Relaxed point defects in AlNbO4 (C2/m)

Each is one defect in a periodic cell, named by the atoms that it adds and removes. Nearby atoms may have rearranged, and its site needn't be the most stable one. Unless it was free, the lattice is the bulk crystal's, which may come from another functional.

Cu in place of one Al atom (Al15CuNb16O64, charge -2), loosely relaxed in r2SCAN:
96
Lattice="1.9789 7.5327 -6.1728 1.9789 -7.5327 -6.1728 -10.1562 0 -6.1743" pbc="T T T"
Cu -4.452 0.038 -16.701
O -6.33 0.003 -16.221
Al -3.926 -1.834 -14.374
O -4.273 0.002 -14.352
Al -3.924 1.84 -14.369
O -5.847 -1.899 -14.206
O 0.218 0.001 -14.203
O -5.846 1.901 -14.205
Nb -6.366 -3.773 -13.957
Nb -6.366 0.002 -13.997
Nb -6.365 3.776 -13.959
O 2.319 0.002 -12.557
O -3.742 -1.926 -12.54
O -3.74 1.929 -12.537
O -0.452 -1.876 -12.154
O -6.516 0.001 -12.181
O -0.454 1.876 -12.153
O -6.501 3.771 -12.151
O -6.504 -3.761 -12.149
Nb -3.922 -5.66 -10.713
Nb -3.882 -1.88 -10.744
Nb 2.134 -0.001 -10.73
Nb -3.883 1.88 -10.741
Nb -3.929 5.66 -10.716
O -4.396 -3.721 -10.49
O 1.61 -1.905 -10.501
O -4.441 0 -10.527
O 1.608 1.904 -10.502
O -4.398 3.719 -10.487
Al -6.356 -0.001 -10.369
Al -6.33 -3.741 -10.322
Al -0.295 -1.888 -10.334
Al -0.296 1.888 -10.333
Al -6.33 3.746 -10.321
O -8.196 -0.006 -10.203
O -5.927 -5.552 -10.092
O -2.121 -5.545 -10.067
O -8.169 -3.769 -10.117
O 0.041 -3.765 -10.128
O -6.015 -1.875 -10.148
O -2.105 -1.874 -10.086
O 0.011 0 -10.124
O -6.021 1.875 -10.143
O -2.106 1.874 -10.085
O -8.169 3.758 -10.111
O 0.04 3.764 -10.128
O -2.125 5.544 -10.067
O -5.928 5.557 -10.089
O -4.068 -5.641 -8.369
O -0.165 -5.647 -8.389
O 1.998 -3.78 -8.423
O -6.234 -3.749 -8.364
O -4.081 -1.863 -8.406
O -0.172 -1.886 -8.379
O -6.236 -0.001 -8.421
O 1.957 -0.001 -8.387
O -4.083 1.862 -8.405
O -0.172 1.886 -8.379
O -6.24 3.744 -8.361
O 1.998 3.779 -8.424
O -4.069 5.64 -8.367
O -0.164 5.648 -8.389
Al 0.179 -3.768 -8.178
Al -5.907 -1.872 -8.179
Al 0.16 0 -8.192
Al -5.909 1.869 -8.174
Al 0.179 3.768 -8.178
O -7.817 -1.901 -8.084
O -1.738 -3.757 -7.974
O -1.764 0 -8.011
O -7.825 1.889 -8.032
O -1.738 3.757 -7.972
Nb -8.391 -0.008 -7.899
Nb -2.293 -5.647 -7.794
Nb -2.303 -1.883 -7.791
Nb -2.303 1.883 -7.79
Nb -2.293 5.648 -7.797
O 0.354 -3.769 -6.358
O -5.778 -1.864 -6.361
O 0.269 0.001 -6.38
O -5.768 1.862 -6.357
O 0.357 3.77 -6.358
O -8.692 -0.102 -6.175
O -2.47 -1.881 -5.985
O -2.471 1.879 -5.985
Nb 0.154 -0.001 -4.573
Nb 0.201 -3.77 -4.546
Nb 0.202 3.768 -4.547
O -0.381 -1.89 -4.364
O -0.38 1.89 -4.366
Al -2.304 -1.894 -4.163
O -6.112 -0.001 -4.232
Al -2.301 1.893 -4.163
O -1.99 0 -3.987
O -0.035 0.009 -2.36
Al -1.818 0 -2.013

Cu in place of one Al atom (Al15CuNb16O64, charge +2), loosely relaxed in r2SCAN:
96
Lattice="1.9789 7.5327 -6.1728 1.9789 -7.5327 -6.1728 -10.1562 0 -6.1743" pbc="T T T"
Cu -4.371 0.005 -16.476
O -6.203 0.001 -16.194
O -4.199 0.005 -14.559
Al -3.904 -1.931 -14.321
Al -3.904 1.944 -14.323
O -5.82 -1.861 -14.155
O 0.224 0.005 -14.174
O -5.819 1.873 -14.164
Nb -6.409 -3.754 -13.972
Nb -6.408 3.766 -13.972
Nb -6.416 0.007 -13.92
O -3.744 -1.833 -12.523
O 2.308 0.006 -12.538
O -3.748 1.846 -12.524
O -6.569 -3.75 -12.166
O -0.47 -1.88 -12.153
O -0.465 1.889 -12.152
O -6.567 3.755 -12.166
O -6.555 0.009 -12.12
Nb -3.877 -5.61 -10.727
Nb -3.893 -1.863 -10.707
Nb 2.148 0.005 -10.746
Nb -3.894 1.876 -10.708
Nb -3.878 5.621 -10.727
O -4.479 -3.762 -10.545
O 1.623 -1.869 -10.513
O -4.452 0.006 -10.503
O 1.628 1.88 -10.509
O -4.481 3.773 -10.54
Al -6.417 -3.679 -10.368
Al -6.417 3.688 -10.367
Al -0.297 -1.884 -10.334
Al -6.379 0.006 -10.309
Al -0.297 1.894 -10.333
O -2.116 -5.669 -10.109
O -6.023 -5.619 -10.097
O 0.041 -3.761 -10.138
O -8.203 -3.75 -10.084
O -6.034 -1.863 -10.123
O -2.119 -1.875 -10.102
O 0.064 0.005 -10.145
O -6.035 1.874 -10.121
O -2.119 1.888 -10.103
O -8.203 3.764 -10.085
O 0.042 3.77 -10.138
O -6.023 5.632 -10.096
O -2.116 5.678 -10.109
O -8.197 0.006 -10.043
O -4.077 -5.624 -8.436
O -0.182 -5.644 -8.387
O -6.24 -3.758 -8.393
O 1.977 -3.75 -8.422
O -4.081 -1.881 -8.432
O -0.179 -1.873 -8.386
O -6.243 0.005 -8.365
O 1.993 0.004 -8.403
O -4.081 1.891 -8.432
O -0.179 1.883 -8.386
O -6.239 3.771 -8.394
O 1.978 3.761 -8.421
O -4.077 5.635 -8.436
O -0.182 5.655 -8.388
Al 0.159 -3.759 -8.182
Al -5.898 -1.867 -8.169
Al 0.154 0.005 -8.176
Al -5.897 1.877 -8.169
Al 0.16 3.769 -8.182
O -1.757 -3.761 -8.013
O -7.822 -1.878 -7.977
O -1.753 0.005 -8
O -7.821 1.891 -7.978
O -1.756 3.772 -8.012
Nb -2.295 -5.64 -7.778
Nb -2.3 -1.879 -7.783
Nb -8.38 0.007 -7.792
Nb -2.3 1.89 -7.781
Nb -2.296 5.651 -7.778
O 0.328 -3.764 -6.362
O -5.717 -1.878 -6.353
O 0.365 0.006 -6.356
O -5.715 1.89 -6.354
O 0.329 3.774 -6.362
O -2.45 -1.883 -5.983
O -8.546 0.007 -5.959
O -2.449 1.892 -5.982
Nb 0.174 -3.759 -4.564
Nb 0.18 0.005 -4.556
Nb 0.173 3.769 -4.564
O -0.357 -1.875 -4.34
O -6.458 0.006 -4.344
O -0.357 1.886 -4.34
Al -2.269 -1.88 -4.166
Al -2.269 1.89 -4.165
O -1.926 0.005 -3.967
O 0.002 0.007 -2.227
Al -1.824 0.006 -2.025

Cu in place of one Al atom (Al15CuNb16O64, charge +1, atomic moments summing to 1 μB), loosely relaxed in r2SCAN:
96
Lattice="1.9789 7.5327 -6.1728 1.9789 -7.5327 -6.1728 -10.1562 0 -6.1743" pbc="T T T"
Cu -4.358 -0.001 -16.487
O -6.256 -0.001 -16.217
O -4.199 -0.001 -14.591
Al -3.901 -1.927 -14.356
Al -3.902 1.927 -14.357
O -5.822 -1.867 -14.185
O 0.228 -0.001 -14.194
O -5.82 1.866 -14.185
Nb -6.394 -3.76 -13.983
Nb -6.431 0.001 -13.968
Nb -6.395 3.757 -13.982
O -3.749 -1.844 -12.549
O 2.321 -0.001 -12.547
O -3.748 1.843 -12.549
O -6.555 -3.752 -12.178
O -0.466 -1.881 -12.166
O -6.545 -0.002 -12.156
O -0.467 1.878 -12.166
O -6.554 3.749 -12.177
Nb 2.143 -0.002 -10.751
Nb -3.863 -5.633 -10.747
Nb -3.895 -1.878 -10.733
Nb -3.895 1.874 -10.735
Nb -3.864 5.63 -10.748
O -4.471 -3.765 -10.551
O 1.618 -1.884 -10.517
O -4.447 -0.001 -10.521
O 1.617 1.881 -10.519
O -4.47 3.762 -10.546
Al -6.394 -3.707 -10.372
Al -6.394 3.706 -10.372
Al -0.299 -1.888 -10.345
Al -6.372 -0.001 -10.338
Al -0.299 1.885 -10.345
O -6.001 -5.632 -10.125
O -2.101 -5.641 -10.114
O -8.192 -3.764 -10.102
O 0.046 -3.767 -10.144
O -6.032 -1.871 -10.142
O -2.12 -1.889 -10.118
O -8.188 -0.001 -10.069
O 0.045 -0.002 -10.145
O -6.032 1.869 -10.142
O -2.121 1.888 -10.117
O -8.193 3.762 -10.102
O 0.046 3.765 -10.144
O -6.002 5.63 -10.126
O -2.101 5.638 -10.114
O -0.17 -5.651 -8.393
O -4.069 -5.629 -8.442
O -6.237 -3.765 -8.409
O 1.987 -3.756 -8.429
O -4.08 -1.889 -8.447
O -0.184 -1.882 -8.394
O -6.238 -0.001 -8.384
O 1.962 0 -8.395
O -4.079 1.886 -8.447
O -0.184 1.88 -8.394
O -6.237 3.763 -8.409
O 1.987 3.752 -8.429
O -4.068 5.627 -8.443
O -0.17 5.648 -8.393
Al 0.165 -3.766 -8.191
Al -5.895 -1.878 -8.189
Al 0.142 -0.001 -8.183
Al -5.895 1.877 -8.189
Al 0.165 3.763 -8.19
O -1.752 -3.768 -8.017
O -7.816 -1.888 -7.997
O -1.765 -0.001 -8.02
O -7.816 1.885 -7.997
O -1.752 3.766 -8.018
Nb -2.289 -5.649 -7.794
Nb -2.301 -1.886 -7.796
Nb -8.365 -0.001 -7.8
Nb -2.3 1.884 -7.795
Nb -2.288 5.648 -7.792
O 0.336 -3.767 -6.371
O -5.707 -1.903 -6.377
O 0.333 -0.002 -6.36
O -5.706 1.901 -6.377
O 0.335 3.766 -6.371
O -2.441 -1.885 -5.994
O -8.506 -0.001 -5.97
O -2.442 1.882 -5.994
Nb 0.181 -3.771 -4.571
Nb 0.183 -0.002 -4.56
Nb 0.181 3.767 -4.572
O -6.332 -0.001 -4.355
O -0.35 -1.886 -4.342
O -0.35 1.882 -4.342
Al -2.262 -1.887 -4.174
Al -2.263 1.885 -4.174
O -1.924 -0.002 -3.971
O 0.015 -0.001 -2.239
Al -1.813 -0.002 -2.022

Cu in place of one Al atom (Al31CuNb32O128, atomic moments summing to 1.9 μB), relaxed in r2SCAN:
192
Lattice="12.1351 7.5327 0.0015 -12.1351 7.5327 -0.0015 8.1773 0 12.3471" pbc="T T T"
O -10.519 7.535 0.139
O 1.642 3.774 0.188
O -4.427 5.649 0.188
O 7.71 5.653 0.19
O 1.643 7.534 0.188
O -4.427 9.418 0.188
O 7.71 9.415 0.19
O 1.642 11.294 0.188
Nb -1.79 3.767 1.615
Nb -7.853 5.635 1.612
Nb 4.286 5.657 1.614
Nb -1.791 7.532 1.615
Nb 10.329 7.532 1.609
Nb -7.853 9.43 1.612
Nb 4.286 9.408 1.614
Nb -1.79 11.298 1.615
O 3.735 3.782 1.828
O -2.338 5.649 1.83
O 9.795 5.646 1.834
O -8.345 7.533 1.837
O 3.73 7.533 1.836
O -2.338 9.416 1.83
O 9.794 9.419 1.834
O 3.735 11.283 1.828
Al 1.806 3.802 2.006
Al -4.256 5.648 2.008
Al 7.88 5.647 2.011
Cu -10.314 7.533 2.019
Al 1.808 7.533 2.01
Al -4.255 9.417 2.008
Al 7.88 9.418 2.011
Al 1.806 11.264 2.006
O 2.181 1.939 2.237
O -3.915 3.766 2.211
O -0.011 3.773 2.247
O -6.076 5.632 2.244
O 2.147 5.658 2.213
O 6.062 5.652 2.246
O -3.92 7.532 2.208
O -0.013 7.533 2.246
O 8.218 7.533 2.211
O -6.076 9.433 2.244
O 2.147 9.407 2.213
O 6.062 9.413 2.246
O -3.915 11.299 2.211
O -0.011 11.293 2.247
O 2.181 13.127 2.237
O 12.08 7.533 2.289
O 4.105 1.896 3.933
O -1.969 3.762 3.927
O 4.098 5.652 3.927
O -1.973 7.533 3.924
O 10.152 7.533 3.946
O 4.098 9.413 3.927
O -1.969 11.304 3.927
O 4.105 13.17 3.933
O 1.935 3.779 3.967
O -4.129 5.648 3.958
O 8.003 5.651 3.962
O 1.935 7.533 3.965
O 14.097 7.533 4.021
O -4.129 9.416 3.958
O 8.003 9.414 3.962
O 1.935 11.286 3.967
Al 2.283 1.899 4.168
Al 8.345 3.768 4.164
Al 2.276 5.657 4.169
Al -3.794 7.532 4.158
Al 8.336 7.532 4.168
Al 2.276 9.409 4.169
Al 8.345 11.297 4.164
Al 2.283 13.166 4.168
O 0.363 1.881 4.34
O 6.427 3.769 4.344
O 0.353 5.65 4.345
O -5.714 7.532 4.33
O 6.422 7.532 4.341
O 0.353 9.415 4.345
O 6.428 11.296 4.344
O 0.363 13.185 4.34
Nb 5.881 1.885 4.559
Nb -0.19 3.765 4.557
Nb 5.876 5.649 4.56
Nb -0.196 7.533 4.557
Nb 11.932 7.533 4.56
Nb 5.876 9.416 4.56
Nb -0.19 11.301 4.557
Nb 5.881 13.18 4.559
O 2.449 1.889 5.986
O 8.516 3.767 5.984
O 2.449 5.65 5.987
O -3.63 7.531 5.977
O 8.504 7.531 5.988
O 2.449 9.412 5.987
O 8.516 11.295 5.984
O 2.449 13.174 5.985
O 5.73 1.885 6.363
O -0.337 3.763 6.362
O 5.728 5.651 6.365
O -0.337 7.534 6.361
O 11.795 7.534 6.367
O 5.728 9.417 6.365
O -0.337 11.305 6.362
O 5.73 13.182 6.363
Nb 2.3 1.884 7.791
Nb 8.367 3.767 7.789
Nb 2.3 5.649 7.791
Nb -3.774 7.532 7.782
Nb 8.366 7.532 7.793
Nb 2.3 9.416 7.791
Nb 8.367 11.298 7.789
Nb 2.3 13.181 7.791
O 7.817 1.884 8
O 1.752 3.766 8.006
O 7.818 5.649 8.007
O 1.754 7.532 8.005
O 13.888 7.532 8
O 7.818 9.415 8.007
O 1.752 11.299 8.006
O 7.817 13.181 8
Al 5.899 1.884 8.182
Al -0.167 3.765 8.182
Al 5.9 5.649 8.185
Al -0.164 7.533 8.18
Al 11.968 7.533 8.185
Al 5.9 9.415 8.185
Al -0.167 11.301 8.182
Al 5.899 13.181 8.182
O 4.078 1.884 8.42
O 6.239 3.767 8.386
O 10.146 3.772 8.418
O 0.174 5.648 8.382
O 4.079 5.649 8.422
O 12.309 5.651 8.386
O -5.902 7.532 8.377
O -1.989 7.533 8.404
O 6.239 7.532 8.387
O 10.146 7.532 8.421
O 0.174 9.417 8.382
O 4.079 9.416 8.422
O 12.309 9.415 8.386
O 6.239 11.298 8.386
O 10.146 11.293 8.418
O 4.078 13.181 8.42
O 6.024 1.883 10.132
O 8.187 3.765 10.099
O 12.095 3.769 10.133
O 2.119 5.649 10.1
O 6.025 5.649 10.135
O 14.256 5.65 10.1
O -3.957 7.533 10.073
O -0.039 7.533 10.128
O 8.186 7.532 10.102
O 12.095 7.533 10.133
O 2.119 9.417 10.1
O 6.025 9.416 10.135
O 14.255 9.415 10.1
O 8.187 11.3 10.099
O 12.095 11.296 10.133
O 6.024 13.182 10.132
Al 6.366 3.766 10.336
Al 0.296 5.648 10.333
Al 12.433 5.651 10.336
Al 6.364 7.532 10.337
Al 18.5 7.532 10.331
Al 0.296 9.417 10.333
Al 12.433 9.415 10.336
Al 6.366 11.299 10.336
O 4.446 3.766 10.515
O -1.619 5.643 10.502
O 10.516 5.651 10.514
O 4.445 7.532 10.516
O 16.582 7.532 10.515
O -1.619 9.422 10.502
O 10.516 9.415 10.514
O 4.446 11.299 10.515
Nb 9.967 3.766 10.729
Nb 3.898 5.649 10.73
Nb 16.034 5.649 10.731
Nb -2.173 7.533 10.7
Nb 9.966 7.533 10.73
Nb 3.898 9.416 10.73
Nb 16.034 9.416 10.731
Nb 9.967 11.299 10.729
O 6.535 3.763 12.157
O 0.465 5.635 12.154
O 12.61 5.657 12.156
O 6.535 7.531 12.157
O 18.673 7.531 12.152
O 0.465 9.428 12.154
O 12.61 9.406 12.156
O 6.535 11.299 12.157

Cu in place of one Al atom (Al31CuNb32O128, charge -1, atomic moments summing to 1 μB), loosely relaxed in r2SCAN:
192
Lattice="12.1351 7.5327 0.0015 -12.1351 7.5327 -0.0015 8.1773 0 12.3471" pbc="T T T"
O -10.47 7.533 0.132
O 1.651 3.783 0.184
O -4.426 5.654 0.187
O 7.701 5.652 0.183
O 1.641 7.534 0.183
O -4.426 9.414 0.187
O 7.701 9.416 0.183
O 1.651 11.285 0.184
Nb -1.785 3.764 1.615
Nb -7.841 5.646 1.607
Nb 4.286 5.66 1.605
Nb -1.795 7.533 1.614
Nb 10.279 7.533 1.6
Nb -7.841 9.42 1.607
Nb 4.286 9.406 1.605
Nb -1.785 11.302 1.615
O 3.751 3.81 1.833
O 9.774 5.629 1.833
O -2.338 5.651 1.828
O 3.72 7.533 1.838
O -2.338 9.416 1.828
O 9.773 9.437 1.833
O 3.751 11.256 1.833
O -8.056 7.533 1.864
Al 1.832 3.786 2.009
Al -4.257 5.639 2.012
Al 7.869 5.643 2.01
Cu -10.343 7.533 1.997
Al 1.808 7.533 2.007
Al -4.257 9.427 2.012
Al 7.869 9.423 2.01
Al 1.832 11.281 2.009
O 2.233 1.951 2.22
O -3.911 3.767 2.213
O 0 3.769 2.238
O 2.144 5.661 2.211
O -3.925 7.533 2.205
O -0.014 7.533 2.24
O 8.179 7.533 2.217
O 2.144 9.406 2.211
O -3.911 11.299 2.213
O 0 11.297 2.238
O 2.233 13.116 2.22
O -6.06 5.547 2.265
O 6.059 5.65 2.252
O 11.972 7.536 2.294
O 6.059 9.416 2.252
O -6.06 9.519 2.265
O -1.962 3.765 3.923
O 4.094 5.66 3.931
O -1.971 7.533 3.92
O 4.094 9.407 3.931
O -1.962 11.301 3.923
O 4.11 1.904 3.95
O 1.934 3.779 3.97
O -4.111 5.65 3.962
O 7.997 5.65 3.966
O 1.929 7.533 3.964
O 10.116 7.533 3.967
O 14.077 7.533 4.012
O -4.111 9.416 3.962
O 7.997 9.416 3.966
O 1.934 11.288 3.97
O 4.11 13.163 3.95
Al 2.282 1.873 4.139
Al 2.282 13.193 4.139
Al 8.351 3.768 4.164
Al 2.274 5.655 4.161
Al -3.792 7.533 4.156
Al 8.316 7.533 4.168
Al 2.274 9.412 4.161
Al 8.351 11.298 4.164
O 0.358 1.885 4.318
O 0.353 5.654 4.337
O -5.709 7.533 4.311
O 6.409 7.533 4.346
O 0.353 9.413 4.337
O 0.357 13.182 4.317
O 6.437 3.774 4.363
O 6.437 11.292 4.363
Nb 5.886 1.886 4.547
Nb -0.181 3.763 4.55
Nb 11.919 7.533 4.525
Nb -0.181 11.304 4.55
Nb 5.886 13.18 4.547
Nb 5.872 5.647 4.559
Nb -0.192 7.534 4.551
Nb 5.872 9.419 4.559
O 2.44 1.897 5.973
O 8.526 3.772 5.985
O 2.445 5.656 5.983
O -3.629 7.532 5.976
O 8.478 7.532 5.992
O 2.445 9.409 5.983
O 8.526 11.293 5.985
O 2.44 13.168 5.973
O 11.798 7.534 6.343
O 5.745 1.881 6.358
O -0.33 3.766 6.356
O 5.726 5.653 6.366
O -0.329 7.534 6.358
O 5.726 9.415 6.366
O -0.33 11.303 6.356
O 5.745 13.186 6.358
Nb 2.3 1.884 7.775
Nb 8.368 3.768 7.789
Nb 2.3 5.65 7.787
Nb -3.772 7.533 7.782
Nb 8.361 7.533 7.795
Nb 2.3 9.417 7.787
Nb 8.368 11.298 7.789
Nb 2.299 13.183 7.775
O 7.821 1.886 8.003
O 1.755 3.768 8.002
O 7.817 5.649 8.011
O 1.756 7.533 8.005
O 13.89 7.533 7.993
O 7.817 9.417 8.011
O 1.755 11.298 8.002
O 7.821 13.18 8.002
Al 5.899 1.884 8.174
Al -0.166 3.764 8.175
Al 5.899 5.649 8.182
Al -0.163 7.533 8.177
Al 11.966 7.533 8.16
Al 5.899 9.416 8.182
Al -0.166 11.302 8.175
Al 5.899 13.182 8.174
O 4.078 1.888 8.408
O 6.239 3.768 8.384
O 10.148 3.774 8.41
O 0.176 5.648 8.378
O 4.078 5.65 8.419
O 12.31 5.651 8.373
O -5.901 7.533 8.376
O -1.986 7.533 8.387
O 6.235 7.533 8.388
O 10.145 7.533 8.41
O 0.176 9.418 8.378
O 4.078 9.416 8.419
O 12.31 9.415 8.373
O 6.239 11.298 8.384
O 10.148 11.292 8.41
O 4.078 13.179 8.408
O 6.019 1.885 10.124
O 8.187 3.767 10.098
O 12.095 3.773 10.123
O 2.119 5.649 10.097
O 6.023 5.65 10.134
O 14.255 5.651 10.091
O -3.956 7.533 10.069
O -0.036 7.533 10.121
O 8.186 7.533 10.102
O 12.092 7.533 10.116
O 2.119 9.418 10.097
O 6.024 9.416 10.134
O 14.255 9.415 10.091
O 8.187 11.299 10.098
O 12.095 11.293 10.123
O 6.019 13.181 10.124
Al 6.365 3.765 10.335
Al 0.295 5.646 10.333
Al 12.434 5.655 10.327
Al 6.364 7.533 10.336
Al 18.499 7.533 10.332
Al 0.295 9.42 10.333
Al 12.434 9.412 10.327
Al 6.365 11.301 10.335
O 4.443 3.767 10.509
O -1.623 5.637 10.483
O 10.514 5.653 10.501
O 4.442 7.533 10.512
O 16.571 7.533 10.494
O -1.623 9.429 10.483
O 10.514 9.413 10.501
O 4.443 11.299 10.509
Nb 9.969 3.767 10.726
Nb 3.898 5.649 10.729
Nb 16.032 5.652 10.724
Nb -2.17 7.533 10.7
Nb 9.97 7.533 10.725
Nb 3.898 9.417 10.729
Nb 16.032 9.415 10.724
Nb 9.969 11.299 10.726
O 0.457 5.616 12.143
O 12.607 5.67 12.143
O 18.66 7.532 12.134
O 0.457 9.449 12.143
O 12.606 9.395 12.143
O 6.531 3.767 12.153
O 6.53 7.532 12.154
O 6.532 11.297 12.153
